Relaxed crystal structures

TiV2Cr (Immm), relaxed in r2SCAN:
{"group": "Immm", "cell": {"a": 3.041, "b": 4.352, "c": 8.521}, "sites": [["Ti", "2a", 0, 0, 0], ["V", "4j", 0.5, 0, 0.2684], ["Cr", "2c", 0.5, 0.5, 0]]}

Ti2V2Ni (I4/mmm), relaxed in r2SCAN:
{"group": "I4/mmm", "cell": {"a": 3.033, "c": 15.11}, "sites": [["Ti", "4e", 0, 0, 0.4008], ["V", "4e", 0, 0, 0.2055], ["Ni", "2a", 0, 0, 0]]}

Ti3VMo (P21/m), relaxed in r2SCAN:
{"group": "P2_1/m", "cell": {"a": 5.297, "b": 4.487, "c": 6.967, "beta": 102.2}, "sites": [["Ti", "2e", 0.1673, 0.25, 0.0329], ["Ti", "2e", 0.323, 0.25, 0.4547], ["Ti", "2e", 0.7556, 0.25, 0.2524], ["V", "2e", 0.5739, 0.25, 0.841], ["Mo", "2e", 0.9416, 0.25, 0.6563]]}
